Relaxed structures from a DFT study of these cases:
- the reaction [C2H5O]* + MoO2Cl2 → Cl* + [C2H5O]MoO2Cl at a full inhibitor layer of ethanol (bound by EtOH + OH* → C2H5O* + H2O; 5.4 per nm²), less one molecule per cell, on amorphous Al2O3 with 7.2 OH per nm²
- MoO2Cl2 adsorbed on a full inhibitor layer of ethanol (bound by EtOH + OH* → C2H5O* + H2O; 5.4 per nm²), less one molecule per cell, on amorphous Al2O3 with 7.2 OH per nm²
- the reaction O-H* + MoO2Cl2 → O-MoO2Cl* + HCl at a full inhibitor layer of ethanol (bound by EtOH + OH* → C2H5O* + H2O; 5.4 per nm²) on amorphous Al2O3 with 7.2 OH per nm²
- the reaction O-H* + MoO2Cl2 → O-MoO2Cl* + HCl at a full inhibitor layer of ethanol (bound by EtOH + OH* → C2H5O* + H2O; 5.4 per nm²), less one molecule per cell, on amorphous Al2O3 with 7.2 OH per nm²
- the reaction [C2H5O]* + MoO2Cl2 → Cl* + [C2H5O]MoO2Cl at a full inhibitor layer of ethanol (bound by EtOH + OH* → C2H5O* + H2O; 5.4 per nm²) on amorphous Al2O3 with 7.2 OH per nm²
- MoO2Cl2 adsorbed on a full inhibitor layer of ethanol (bound by EtOH + OH* → C2H5O* + H2O; 5.4 per nm²) on amorphous Al2O3 with 7.2 OH per nm²

They can include metastable forms and reference structures, such as a clean host or a free molecule. Learned potentials proposed many of the starting structures, and made any amorphous part.

A slab (Al36C12ClH37MoO63), relaxed in r2SCAN+rVV10 with the first 52 atoms held:
150
Lattice="10.3634 0 0 -0.0736 10.699 0 0 0 30" pbc="T T F"
H 0.559 4.656 6
H 9.607 0.713 6.199
H 5.632 10.403 6.731
O 0.467 5.129 6.829
O 9.748 10.666 6.761
H 9.216 6.821 7.071
O 5.081 10.394 7.52
H 5.85 3.325 7.611
H 1.074 0.032 7.696
O 8.667 6.339 7.703
O 9.895 2.857 7.856
O 7.309 9.059 7.923
O 7.394 1.112 8.008
O 5.21 2.731 8.013
O 2.407 3.369 8.13
Al 9.449 4.684 8.081
Al 1.776 5.05 8.104
O 2.843 6.349 8.106
Al 8.641 10.293 8.097
O 1.708 0.529 8.281
Al 1.059 2.227 8.485
Al 5.694 1.061 8.626
O 7.882 4.029 8.639
O 9.609 8.793 8.656
Al 8.473 2.212 8.85
Al 5.698 9.097 8.78
Al 8.071 7.672 8.858
O 3.776 9.044 9.201
Al 3.864 3.176 9.336
O 0.419 4.942 9.326
O 9.387 0.712 9.424
Al 3.141 7.388 9.432
O 4.031 1.361 9.509
O 6.329 7.542 9.528
Al 2.936 10.63 9.5
O 5.972 10.427 9.972
Al 6.879 4.149 10.114
O 0.801 2.328 10.245
O 5.134 4.168 10.174
Al 10.305 8.272 10.16
O 1.593 7.613 10.329
O 9.011 7.104 10.36
O 7.605 2.534 10.503
O 2.728 4.054 10.619
Al 0.226 0.58 10.739
O 4.096 6.629 10.674
Al 0.954 4.024 10.781
O 1.936 10.629 10.955
O 7.274 5.504 11.122
Al 5.875 6.843 11.183
O 9.971 9.604 11.252
Al 4.009 4.947 11.604
Al 5.9 10.098 11.63
Al 8.891 5.926 11.694
O 10.09 4.581 11.961
Al 8.005 1.842 12.107
Al 1.996 7.298 12.057
O 9.725 1.309 12.217
O 6.389 8.454 12.215
O 4.417 10.566 12.489
O 6.895 0.535 12.583
O 2.49 5.683 12.561
O 5.249 5.955 12.611
O 0.309 7.475 12.664
Al 2.582 10.483 12.68
Al 10.134 9.185 12.903
O 4.322 3.644 12.962
O 2.762 8.573 12.995
O 7.509 3.151 13.131
O 2.318 1.515 13.311
O 8.66 5.973 13.494
O 0.931 10.279 13.544
Al 0.402 1.276 13.736
Al 5.935 3.402 13.781
Al 9.794 4.41 13.848
Al 7.12 8.566 13.909
Al 5.485 0.306 13.953
O 8.866 8.641 13.955
Al 3.449 2.53 14.154
O 0.209 2.926 14.341
Al 2.319 5.442 14.281
Al 5.154 6.193 14.309
Al 9.971 7.101 14.418
O 5.147 1.925 14.5
O 0.625 5.602 14.552
O 6.512 7.183 14.779
Al 2.846 8.398 14.812
O 6.657 10.044 14.827
O 6.041 4.77 14.934
O 3.516 6.686 14.866
O 3.838 9.987 14.886
O 9.462 0.858 15.003
Al 7.659 5.647 15.039
O 2.906 3.989 15.12
O 1.007 8.109 15.18
O 8.691 4.216 15.333
Al 9.323 2.575 15.747
Al 8.064 0.114 15.797
H 0.697 8.747 15.836
O 8.861 6.795 15.865
O 3.002 1.483 15.951
O 7.675 1.807 16.316
C 2.437 4.062 16.511
H 1.814 4.961 16.582
Mo 3.624 0.026 16.672
H 1.778 3.216 16.689
O 2.985 8.747 16.672
H 5.87 2.461 17.012
O 5.226 0.237 17.124
O 8.404 9.74 17.081
H 4.286 4.928 17.222
C 9.236 6.597 17.222
C 6.912 2.477 17.321
O 10.21 2.579 17.255
H 7.234 3.523 17.316
H 9.844 5.693 17.291
H 2.404 6.905 17.318
H 4.125 3.19 17.516
C 3.584 4.134 17.481
H 9.837 7.449 17.546
H 0.046 9.444 17.515
H 7.362 5.651 17.734
H 9.905 0.37 17.826
H 4.858 7.223 17.763
C 2.794 7.826 17.757
C 9.531 10.015 17.884
H 7.416 7.415 17.999
C 7.989 6.489 18.07
H 0.465 4.296 18.217
C 10.191 3.408 18.375
H 2.039 8.231 18.435
H 3.187 4.33 18.48
C 4.106 7.587 18.466
H 9.181 3.803 18.571
Cl 2.56 0.098 18.716
H 6.763 0.843 18.72
C 7.091 1.881 18.698
H 4.477 8.51 18.915
H 8.135 1.921 19.004
H 8.237 6.296 19.115
H 3.981 6.847 19.258
C 9.292 9.632 19.331
H 6.497 2.447 19.422
H 9.047 8.574 19.428
H 1.386 2.417 19.487
C 0.342 2.702 19.618
H 8.458 10.206 19.739
H 10.137 1.792 19.823
H 10.181 9.84 19.932
H 0.267 3.361 20.487

A slab (Al36C12H38O61), relaxed in r2SCAN+rVV10 with the first 52 atoms held:
147
Lattice="10.3634 0 0 -0.0736 10.699 0 0 0 27.5" pbc="T T F"
H 0.559 4.656 6
H 9.607 0.713 6.199
H 5.632 10.403 6.731
O 0.467 5.129 6.829
O 9.748 10.666 6.761
H 9.216 6.821 7.071
O 5.081 10.394 7.52
H 5.85 3.325 7.611
H 1.074 0.032 7.696
O 8.667 6.339 7.703
O 9.895 2.857 7.856
O 7.309 9.059 7.923
O 7.394 1.112 8.008
O 5.21 2.731 8.013
O 2.407 3.369 8.13
Al 9.449 4.684 8.081
Al 1.776 5.05 8.104
O 2.843 6.349 8.106
Al 8.641 10.293 8.097
O 1.708 0.529 8.281
Al 1.059 2.227 8.485
Al 5.694 1.061 8.626
O 7.882 4.029 8.639
O 9.609 8.793 8.656
Al 8.473 2.212 8.85
Al 5.698 9.097 8.78
Al 8.071 7.672 8.858
O 3.776 9.044 9.201
Al 3.864 3.176 9.336
O 0.419 4.942 9.326
O 9.387 0.712 9.424
Al 3.141 7.388 9.432
O 4.031 1.361 9.509
O 6.329 7.542 9.528
Al 2.936 10.63 9.5
O 5.972 10.427 9.972
Al 6.879 4.149 10.114
O 0.801 2.328 10.245
O 5.134 4.168 10.174
Al 10.305 8.272 10.16
O 1.593 7.613 10.329
O 9.011 7.104 10.36
O 7.605 2.534 10.503
O 2.728 4.054 10.619
Al 0.226 0.58 10.739
O 4.096 6.629 10.674
Al 0.954 4.024 10.781
O 1.936 10.629 10.955
O 7.274 5.504 11.122
Al 5.875 6.843 11.183
O 9.971 9.604 11.252
Al 4.009 4.947 11.604
Al 5.878 10.114 11.639
Al 8.897 5.926 11.7
O 10.086 4.571 11.962
Al 8.001 1.816 12.097
Al 2.003 7.273 12.082
O 9.716 1.296 12.202
O 6.37 8.456 12.209
O 4.38 10.564 12.482
O 6.866 0.545 12.599
O 2.493 5.642 12.595
O 5.228 5.972 12.621
O 0.299 7.435 12.672
Al 2.551 10.418 12.684
O 4.497 3.58 12.752
Al 10.115 9.147 12.903
O 2.748 8.545 13.056
O 7.584 3.124 13.165
O 2.284 1.475 13.299
O 8.644 5.94 13.506
O 0.901 10.255 13.534
Al 0.358 1.242 13.728
Al 3.518 2.553 13.759
Al 5.998 3.355 13.785
Al 9.735 4.368 13.85
Al 7.091 8.531 13.898
Al 5.392 0.245 14.015
O 8.839 8.607 13.952
O 0.141 2.882 14.341
Al 2.282 5.407 14.328
Al 5.125 6.179 14.321
Al 9.962 7.065 14.446
O 5.058 1.918 14.474
O 0.59 5.537 14.593
O 6.498 7.151 14.788
O 6.626 9.996 14.829
O 2.904 3.819 14.899
O 6.012 4.734 14.916
O 3.49 6.622 14.899
Al 2.839 8.396 14.926
O 3.898 10.028 14.872
O 9.426 0.811 14.978
Al 7.632 5.631 15.055
O 0.98 8.072 15.185
O 8.631 4.182 15.363
Al 9.222 2.521 15.722
Al 8.074 0.012 15.75
H 3.896 10.099 15.846
O 8.847 6.756 15.888
H 0.742 8.606 15.954
O 7.555 1.693 16.229
C 2.587 3.316 16.244
H 2.849 2.252 16.252
H 1.51 3.378 16.382
O 3.005 8.751 16.671
H 5.63 2.033 16.852
H 4.439 4.029 17.089
O 8.399 9.674 17.066
C 6.65 2.187 17.217
O 10.1 2.463 17.227
H 9.882 5.606 17.244
C 9.253 6.499 17.229
H 6.806 3.268 17.288
C 3.367 4.075 17.284
H 3.068 5.124 17.308
H 4.74 6.905 17.533
H 2.22 7.021 17.49
H 0.038 9.374 17.525
H 9.843 7.348 17.582
H 7.428 5.467 17.743
H 9.886 0.293 17.841
C 2.836 7.895 17.764
C 9.52 9.937 17.887
H 7.408 7.223 18.047
C 8.023 6.323 18.089
H 0.483 4.104 18.225
H 3.165 3.648 18.269
C 4.178 7.435 18.307
C 10.17 3.245 18.376
H 6.666 0.45 18.496
C 6.841 1.525 18.563
H 9.189 3.679 18.633
H 4.772 8.298 18.615
H 2.282 8.42 18.557
H 7.856 1.681 18.93
H 8.292 6.119 19.128
H 4.058 6.769 19.166
H 6.139 1.948 19.286
H 1.288 1.987 19.305
C 9.261 9.536 19.326
H 9.014 8.477 19.405
C 0.325 2.439 19.555
H 8.426 10.105 19.739
H 10.002 1.631 19.815
H 10.146 9.73 19.938
H 0.456 3.076 20.433

A slab (Al36C12H38O61), relaxed in r2SCAN+rVV10 with the first 52 atoms held:
147
Lattice="10.3634 0 0 -0.0736 10.699 0 0 0 27.5" pbc="T T F"
H 0.559 4.656 6
H 9.607 0.713 6.199
H 5.632 10.403 6.731
O 0.467 5.129 6.829
O 9.748 10.666 6.761
H 9.216 6.821 7.071
O 5.081 10.394 7.52
H 5.85 3.325 7.611
H 1.074 0.032 7.696
O 8.667 6.339 7.703
O 9.895 2.857 7.856
O 7.309 9.059 7.923
O 7.394 1.112 8.008
O 5.21 2.731 8.013
O 2.407 3.369 8.13
Al 9.449 4.684 8.081
Al 1.776 5.05 8.104
O 2.843 6.349 8.106
Al 8.641 10.293 8.097
O 1.708 0.529 8.281
Al 1.059 2.227 8.485
Al 5.694 1.061 8.626
O 7.882 4.029 8.639
O 9.609 8.793 8.656
Al 8.473 2.212 8.85
Al 5.698 9.097 8.78
Al 8.071 7.672 8.858
O 3.776 9.044 9.201
Al 3.864 3.176 9.336
O 0.419 4.942 9.326
O 9.387 0.712 9.424
Al 3.141 7.388 9.432
O 4.031 1.361 9.509
O 6.329 7.542 9.528
Al 2.936 10.63 9.5
O 5.972 10.427 9.972
Al 6.879 4.149 10.114
O 0.801 2.328 10.245
O 5.134 4.168 10.174
Al 10.305 8.272 10.16
O 1.593 7.613 10.329
O 9.011 7.104 10.36
O 7.605 2.534 10.503
O 2.728 4.054 10.619
Al 0.226 0.58 10.739
O 4.096 6.629 10.674
Al 0.954 4.024 10.781
O 1.936 10.629 10.955
O 7.274 5.504 11.122
Al 5.875 6.843 11.183
O 9.971 9.604 11.252
Al 4.009 4.947 11.604
Al 5.879 10.113 11.638
Al 8.896 5.926 11.7
O 10.088 4.573 11.963
Al 8 1.816 12.097
Al 2.003 7.271 12.084
O 9.715 1.296 12.201
O 6.372 8.455 12.208
O 4.379 10.563 12.477
O 6.866 0.544 12.597
O 2.493 5.639 12.599
O 5.228 5.971 12.62
O 0.3 7.437 12.676
Al 2.55 10.417 12.687
O 4.494 3.58 12.751
Al 10.114 9.147 12.903
O 2.748 8.543 13.058
O 7.581 3.125 13.162
O 2.281 1.475 13.297
O 8.647 5.943 13.507
O 0.898 10.255 13.536
Al 0.355 1.242 13.728
Al 3.514 2.553 13.758
Al 5.995 3.356 13.784
Al 9.739 4.373 13.851
Al 7.091 8.533 13.898
Al 5.388 0.246 14.01
O 8.839 8.609 13.955
O 0.14 2.883 14.34
Al 2.285 5.405 14.334
Al 5.125 6.179 14.32
O 5.056 1.918 14.47
Al 9.965 7.069 14.452
O 0.593 5.541 14.597
O 6.498 7.152 14.785
O 6.619 9.998 14.825
O 2.908 3.817 14.907
O 6.012 4.734 14.914
O 3.492 6.621 14.899
Al 2.843 8.393 14.928
O 3.887 10.038 14.862
O 9.416 0.813 14.974
Al 7.631 5.633 15.051
O 0.983 8.077 15.196
O 8.632 4.186 15.36
Al 8.06 0.023 15.75
Al 9.218 2.523 15.716
H 3.884 10.114 15.836
O 8.844 6.758 15.89
H 0.731 8.641 15.939
O 7.541 1.707 16.219
H 3.061 2.304 16.308
C 2.632 3.312 16.261
H 1.554 3.22 16.376
O 3.042 8.747 16.667
H 5.625 2.095 16.849
H 4.337 4.316 17.123
O 8.373 9.683 17.065
C 6.65 2.218 17.212
O 10.096 2.451 17.219
C 9.222 6.501 17.238
H 6.835 3.294 17.291
C 3.264 4.207 17.294
H 2.807 5.199 17.287
H 9.861 5.615 17.266
H 9.791 7.356 17.608
H -0.009 9.322 17.558
H 7.401 5.44 17.711
H 1.901 7.37 17.709
C 2.84 7.948 17.795
H 9.886 0.264 17.854
H 3.652 7.211 17.89
C 9.486 9.918 17.902
H 7.346 7.198 18.012
C 7.973 6.306 18.07
H 0.479 4.097 18.21
H 3.104 3.778 18.286
C 10.178 3.23 18.37
H 6.618 0.474 18.483
C 6.83 1.543 18.553
H 9.197 3.651 18.647
H 7.854 1.662 18.908
C 2.792 8.805 19.045
H 1.992 9.545 18.967
H 8.221 6.107 19.114
H 3.737 9.339 19.169
H 1.323 1.979 19.264
H 6.151 1.985 19.286
C 9.188 9.533 19.339
H 8.895 8.485 19.413
C 0.361 2.423 19.536
H 8.37 10.137 19.735
H 10.049 1.608 19.802
H 2.619 8.196 19.936
H 10.067 9.69 19.968
H 0.504 3.055 20.416

A slab (Al36C12Cl2H38MoO63), relaxed in r2SCAN+rVV10 with the first 52 atoms held:
152
Lattice="10.3634 0 0 -0.0736 10.699 0 0 0 30" pbc="T T F"
H 0.559 4.656 6
H 9.607 0.713 6.199
H 5.632 10.403 6.731
O 0.467 5.129 6.829
O 9.748 10.666 6.761
H 9.216 6.821 7.071
O 5.081 10.394 7.52
H 5.85 3.325 7.611
H 1.074 0.032 7.696
O 8.667 6.339 7.703
O 9.895 2.857 7.856
O 7.309 9.059 7.923
O 7.394 1.112 8.008
O 5.21 2.731 8.013
O 2.407 3.369 8.13
Al 9.449 4.684 8.081
Al 1.776 5.05 8.104
O 2.843 6.349 8.106
Al 8.641 10.293 8.097
O 1.708 0.529 8.281
Al 1.059 2.227 8.485
Al 5.694 1.061 8.626
O 7.882 4.029 8.639
O 9.609 8.793 8.656
Al 8.473 2.212 8.85
Al 5.698 9.097 8.78
Al 8.071 7.672 8.858
O 3.776 9.044 9.201
Al 3.864 3.176 9.336
O 0.419 4.942 9.326
O 9.387 0.712 9.424
Al 3.141 7.388 9.432
O 4.031 1.361 9.509
O 6.329 7.542 9.528
Al 2.936 10.63 9.5
O 5.972 10.427 9.972
Al 6.879 4.149 10.114
O 0.801 2.328 10.245
O 5.134 4.168 10.174
Al 10.305 8.272 10.16
O 1.593 7.613 10.329
O 9.011 7.104 10.36
O 7.605 2.534 10.503
O 2.728 4.054 10.619
Al 0.226 0.58 10.739
O 4.096 6.629 10.674
Al 0.954 4.024 10.781
O 1.936 10.629 10.955
O 7.274 5.504 11.122
Al 5.875 6.843 11.183
O 9.971 9.604 11.252
Al 4.009 4.947 11.604
Al 5.873 10.116 11.648
Al 8.895 5.924 11.698
O 10.087 4.572 11.959
Al 8.001 1.817 12.099
Al 2.007 7.277 12.072
O 9.717 1.299 12.209
O 6.369 8.459 12.22
O 4.38 10.541 12.546
O 6.868 0.544 12.594
O 2.493 5.646 12.577
O 5.233 5.968 12.613
O 0.311 7.447 12.665
Al 2.538 10.436 12.67
O 4.476 3.585 12.79
Al 10.12 9.155 12.902
O 2.752 8.558 13.045
O 7.58 3.129 13.157
O 2.305 1.468 13.319
O 8.654 5.948 13.502
O 0.901 10.27 13.522
Al 0.352 1.251 13.746
Al 3.52 2.548 13.823
Al 6.001 3.348 13.794
Al 9.746 4.373 13.849
Al 7.11 8.545 13.91
O 8.854 8.603 13.947
Al 5.408 0.22 14.053
O 0.17 2.899 14.346
Al 2.294 5.4 14.305
Al 5.153 6.177 14.312
Al 9.975 7.072 14.428
O 5.073 1.893 14.485
O 0.607 5.552 14.574
O 6.516 7.157 14.789
O 6.667 10.015 14.841
O 2.912 3.837 14.939
O 6.031 4.739 14.911
O 3.509 6.62 14.859
Al 2.853 8.352 14.878
O 9.453 0.835 15.022
O 3.975 9.835 15.029
Al 7.654 5.643 15.064
O 1.008 8.118 15.146
O 8.654 4.198 15.356
Al 8.08 0.06 15.807
Al 9.266 2.557 15.77
O 8.885 6.766 15.887
H 0.765 8.511 15.997
H 4.19 9.961 15.978
H 2.057 1.51 16.195
O 7.591 1.753 16.251
C 2.567 3.6 16.353
H 1.526 3.895 16.473
H 3.774 1.825 16.593
C 2.747 2.157 16.74
H 6.404 3.304 16.873
H 3.223 4.254 16.935
H 5.689 1.696 16.996
O 8.413 9.713 17.105
C 6.602 2.265 17.154
H 9.968 5.605 17.205
C 9.319 6.485 17.22
O 10.164 2.549 17.252
Cl 2.811 8.25 17.261
H 0.063 9.351 17.46
H 9.893 7.339 17.585
O 5 10.272 17.645
H 9.979 0.286 17.813
H 2.505 2.04 17.797
H 7.544 5.379 17.751
C 9.584 9.938 17.869
C 8.103 6.263 18.089
H 7.451 7.138 18.058
C -0.023 3.241 18.445
H 0.859 3.905 18.383
C 7.021 2.155 18.599
H 3.917 6.025 18.614
H 9.493 3.911 18.655
H 7.33 1.134 18.824
H 7.84 2.831 18.837
H 8.389 6.076 19.127
Mo 4.472 9.487 19.079
H 6.174 2.398 19.247
O 4.883 7.682 19.294
C 9.391 9.54 19.317
H 9.089 8.494 19.401
H 1.011 1.624 19.453
C 0.173 2.303 19.625
C 4.199 6.465 19.576
O 2.978 10.093 19.575
H 9.647 1.694 19.791
H 6.011 5.32 19.792
H 8.609 10.144 19.781
H -0.043 9.684 19.873
H 3.28 6.682 20.129
C 5.106 5.542 20.358
H 0.373 2.875 20.536
H 4.583 4.604 20.556
Cl 5.834 10.276 20.729
H 5.39 5.988 21.311

A slab (Al36C10ClH33O60), relaxed in r2SCAN+rVV10 with the first 52 atoms held:
140
Lattice="10.3634 0 0 -0.0736 10.699 0 0 0 30" pbc="T T F"
H 0.559 4.656 6
H 9.607 0.713 6.199
H 5.632 10.403 6.731
O 0.467 5.129 6.829
O 9.748 10.666 6.761
H 9.216 6.821 7.071
O 5.081 10.394 7.52
H 5.85 3.325 7.611
H 1.074 0.032 7.696
O 8.667 6.339 7.703
O 9.895 2.857 7.856
O 7.309 9.059 7.923
O 7.394 1.112 8.008
O 5.21 2.731 8.013
O 2.407 3.369 8.13
Al 9.449 4.684 8.081
Al 1.776 5.05 8.104
O 2.843 6.349 8.106
Al 8.641 10.293 8.097
O 1.708 0.529 8.281
Al 1.059 2.227 8.485
Al 5.694 1.061 8.626
O 7.882 4.029 8.639
O 9.609 8.793 8.656
Al 8.473 2.212 8.85
Al 5.698 9.097 8.78
Al 8.071 7.672 8.858
O 3.776 9.044 9.201
Al 3.864 3.176 9.336
O 0.419 4.942 9.326
O 9.387 0.712 9.424
Al 3.141 7.388 9.432
O 4.031 1.361 9.509
O 6.329 7.542 9.528
Al 2.936 10.63 9.5
O 5.972 10.427 9.972
Al 6.879 4.149 10.114
O 0.801 2.328 10.245
O 5.134 4.168 10.174
Al 10.305 8.272 10.16
O 1.593 7.613 10.329
O 9.011 7.104 10.36
O 7.605 2.534 10.503
O 2.728 4.054 10.619
Al 0.226 0.58 10.739
O 4.096 6.629 10.674
Al 0.954 4.024 10.781
O 1.936 10.629 10.955
O 7.274 5.504 11.122
Al 5.875 6.843 11.183
O 9.971 9.604 11.252
Al 4.009 4.947 11.604
Al 5.879 10.109 11.638
Al 8.893 5.922 11.7
O 10.086 4.571 11.961
Al 8.002 1.819 12.098
Al 2.008 7.285 12.078
O 9.717 1.297 12.209
O 6.377 8.455 12.211
O 4.384 10.554 12.501
O 6.868 0.543 12.594
O 2.492 5.652 12.579
O 5.234 5.968 12.616
O 0.314 7.456 12.685
Al 2.549 10.432 12.679
O 4.468 3.59 12.786
Al 10.115 9.162 12.905
O 2.756 8.556 13.054
O 7.574 3.129 13.154
O 2.297 1.477 13.312
O 8.653 5.948 13.505
O 0.905 10.265 13.528
Al 0.361 1.251 13.74
Al 3.51 2.559 13.821
Al 5.993 3.359 13.784
Al 9.745 4.372 13.853
Al 7.103 8.533 13.901
Al 5.416 0.245 14.009
O 8.85 8.617 13.959
Al 2.291 5.421 14.308
Al 5.144 6.176 14.317
O 0.158 2.892 14.351
Al 9.98 7.074 14.443
O 5.071 1.908 14.474
O 0.6 5.545 14.578
O 6.514 7.151 14.784
O 6.642 10.003 14.827
O 2.903 3.851 14.937
O 6.022 4.735 14.916
O 3.509 6.63 14.871
Al 2.857 8.376 14.905
O 3.92 9.961 14.921
O 9.45 0.825 15.007
Al 7.646 5.637 15.061
O 1.022 8.084 15.192
O 8.639 4.184 15.357
Al 8.094 0.012 15.761
Al 9.239 2.538 15.761
O 8.874 6.758 15.887
H 3.954 10.111 15.881
H 0.86 8.358 16.106
H 2.116 1.515 16.196
O 7.567 1.685 16.243
C 2.525 3.627 16.344
H 1.47 3.879 16.43
H 3.801 1.921 16.649
C 2.754 2.201 16.759
H 6.128 3.012 16.86
H 3.135 4.318 16.933
H 5.708 1.305 17.003
C 6.517 2.03 17.147
O 8.364 9.678 17.088
C 9.263 6.497 17.235
Cl 3.025 8.569 17.202
O 10.125 2.511 17.254
H 9.927 5.629 17.252
H 9.808 7.364 17.613
H -0.002 9.4 17.578
H 7.482 5.37 17.706
H 2.474 2.088 17.806
H 9.816 0.302 17.917
C 9.467 9.94 17.937
H 7.359 7.128 18.001
C 8.019 6.261 18.061
C 10.249 3.249 18.427
H 0.742 3.944 18.362
C 6.948 2.013 18.594
H 9.371 3.89 18.601
H 7.705 2.77 18.793
H 7.351 1.035 18.857
H 8.268 6.077 19.108
H 6.085 2.215 19.234
H 8.954 8.445 19.417
C 9.182 9.51 19.362
H 0.959 1.706 19.497
C 0.093 2.356 19.64
H 9.589 1.717 19.81
H 8.324 10.05 19.766
H 10.047 9.711 19.998
H 0.259 2.961 20.535

A molecule (C2ClH5MoO3), relaxed in r2SCAN+rVV10:
12
C2ClH5MoO3
C -0.178 -1.525 0.233
C -0.836 -0.593 -0.758
O -0.069 0.603 -0.954
H -0.117 -1.065 1.221
H 0.826 -1.794 -0.098
H -0.765 -2.44 0.326
H -0.924 -1.053 -1.744
H -1.834 -0.296 -0.426
Mo 0.676 1.797 0.249
O -0.183 1.739 1.699
O 0.553 3.353 -0.385
Cl 2.851 1.276 0.635

A slab (Al36C10Cl2H34MoO63), relaxed in r2SCAN+rVV10 with the first 52 atoms held:
146
Lattice="10.3634 0 0 -0.0736 10.699 0 0 0 30" pbc="T T F"
H 0.559 4.656 6
H 9.607 0.713 6.199
H 5.632 10.403 6.731
O 0.467 5.129 6.829
O 9.748 10.666 6.761
H 9.216 6.821 7.071
O 5.081 10.394 7.52
H 5.85 3.325 7.611
H 1.074 0.032 7.696
O 8.667 6.339 7.703
O 9.895 2.857 7.856
O 7.309 9.059 7.923
O 7.394 1.112 8.008
O 5.21 2.731 8.013
O 2.407 3.369 8.13
Al 9.449 4.684 8.081
Al 1.776 5.05 8.104
O 2.843 6.349 8.106
Al 8.641 10.293 8.097
O 1.708 0.529 8.281
Al 1.059 2.227 8.485
Al 5.694 1.061 8.626
O 7.882 4.029 8.639
O 9.609 8.793 8.656
Al 8.473 2.212 8.85
Al 5.698 9.097 8.78
Al 8.071 7.672 8.858
O 3.776 9.044 9.201
Al 3.864 3.176 9.336
O 0.419 4.942 9.326
O 9.387 0.712 9.424
Al 3.141 7.388 9.432
O 4.031 1.361 9.509
O 6.329 7.542 9.528
Al 2.936 10.63 9.5
O 5.972 10.427 9.972
Al 6.879 4.149 10.114
O 0.801 2.328 10.245
O 5.134 4.168 10.174
Al 10.305 8.272 10.16
O 1.593 7.613 10.329
O 9.011 7.104 10.36
O 7.605 2.534 10.503
O 2.728 4.054 10.619
Al 0.226 0.58 10.739
O 4.096 6.629 10.674
Al 0.954 4.024 10.781
O 1.936 10.629 10.955
O 7.274 5.504 11.122
Al 5.875 6.843 11.183
O 9.971 9.604 11.252
Al 4.009 4.947 11.604
Al 5.881 10.118 11.638
Al 8.89 5.931 11.721
O 10.075 4.567 11.96
Al 8.014 1.814 12.091
Al 2.009 7.271 12.077
O 9.725 1.295 12.206
O 6.365 8.45 12.197
O 4.385 10.57 12.487
O 6.873 0.55 12.591
O 2.491 5.638 12.59
O 5.229 5.982 12.622
O 4.519 3.577 12.744
O 0.305 7.439 12.674
Al 2.556 10.416 12.678
Al 10.124 9.149 12.903
O 2.763 8.544 13.045
O 7.629 3.105 13.195
O 2.295 1.481 13.304
O 8.639 5.944 13.536
O 0.913 10.259 13.522
Al 0.382 1.248 13.721
Al 3.541 2.554 13.752
Al 6.025 3.366 13.782
Al 9.678 4.37 13.853
Al 7.086 8.495 13.87
O 8.832 8.634 13.941
Al 5.397 0.245 14.018
O 0.107 2.879 14.35
Al 2.276 5.405 14.322
Al 5.15 6.165 14.326
Al 9.97 7.041 14.43
O 5.077 1.921 14.477
O 0.583 5.512 14.589
O 6.499 7.164 14.839
O 6.629 9.972 14.793
O 2.889 3.807 14.888
O 6.015 4.723 14.906
O 3.503 6.603 14.889
Al 2.86 8.377 14.91
O 3.91 10.013 14.881
O 9.477 0.786 15.004
O 1.01 8.068 15.151
Al 7.618 5.657 15.303
O 8.627 4.186 15.399
Al 9.188 2.503 15.693
Al 8.04 10.629 15.677
O 8.937 6.84 15.934
H 3.929 10.068 15.855
H 0.815 8.426 16.025
O 7.578 1.58 16.249
H 2.726 2.223 16.21
C 2.565 3.308 16.225
H 8.627 7.702 16.29
H 1.504 3.47 16.395
O 3.03 8.69 16.67
H 4.947 1.046 16.917
O 8.444 9.422 16.87
H 4.496 3.862 16.986
H 6.433 2.991 17.178
O 6.998 5.597 17.239
O 9.91 2.594 17.317
C 3.444 3.974 17.252
H 3.22 5.04 17.325
H -0.048 10.243 17.283
C 6.824 1.991 17.387
H 0.028 4.594 17.559
H 1.948 7.168 17.572
C 5.699 1.032 17.708
C 2.84 7.804 17.732
C 9.567 9.571 17.731
H 6.074 0.012 17.83
H 3.697 7.116 17.812
H 10.035 8.584 17.858
C 9.911 3.74 18.067
H 7.508 2.069 18.24
H 3.273 3.521 18.231
H 8.839 4.12 18.204
H 5.213 1.326 18.641
Mo 7.443 5.848 18.878
H 8.816 0.412 18.985
O 8.972 6.508 18.988
C 2.685 8.565 19.035
H 1.828 9.239 18.981
C 9.155 10.105 19.088
H 3.575 9.17 19.223
H 1.153 3.157 19.354
C 0.124 3.509 19.448
H 8.401 9.456 19.538
Cl 6.035 7.399 19.683
H 10.014 10.16 19.761
H 2.541 7.884 19.877
H 9.919 2.74 19.975
H 0.121 4.426 20.039
Cl 7.038 4.127 20.293
